Relaxed crystal structures

KIrS2 (P-3m1), relaxed in PBE:
{"group": "P-3m1", "cell": {"a": 3.718, "c": 6.933}, "sites": [["Ir", "1a", 0, 0, 0], ["K", "1b", 0, 0, 0.5], ["S", "2d", "1/3", "2/3", 0.1619]]}

K2TiS3 (C2/c), relaxed in PBE:
{"group": "C2/c", "cell": {"a": 11.941, "b": 8.36, "c": 6.566, "beta": 94.13}, "sites": [["Ti", "4e", 0, 0.0847, 0.25], ["S", "4e", 0, 0.3499, 0.25], ["S", "8f", 0.136, 0.0153, 0.0019], ["K", "8f", 0.3406, 0.1634, 0.2808]]}

K2TiS3 (C2/c), no spin, relaxed in PBE:
{"group": "C2/c", "cell": {"a": 11.941, "b": 8.361, "c": 6.567, "beta": 94.14}, "sites": [["K", "8f", 0.1595, 0.1634, 0.2192], ["Ti", "4e", 0, 0.5846, 0.25], ["S", "4e", 0, 0.8498, 0.25], ["S", "8f", 0.136, 0.4847, 0.502]]}

KIr2S4 (P2/m), no spin, relaxed in PBE:
{"group": "P2/m", "cell": {"a": 6.224, "b": 3.659, "c": 7.478, "beta": 106.9}, "sites": [["Ir", "1a", 0, 0, 0], ["Ir", "1e", 0.5, 0.5, 0], ["K", "1f", 0, 0.5, 0.5], ["S", "2m", 0.2796, 0, 0.8371], ["S", "2n", 0.777, 0.5, 0.8386]]}
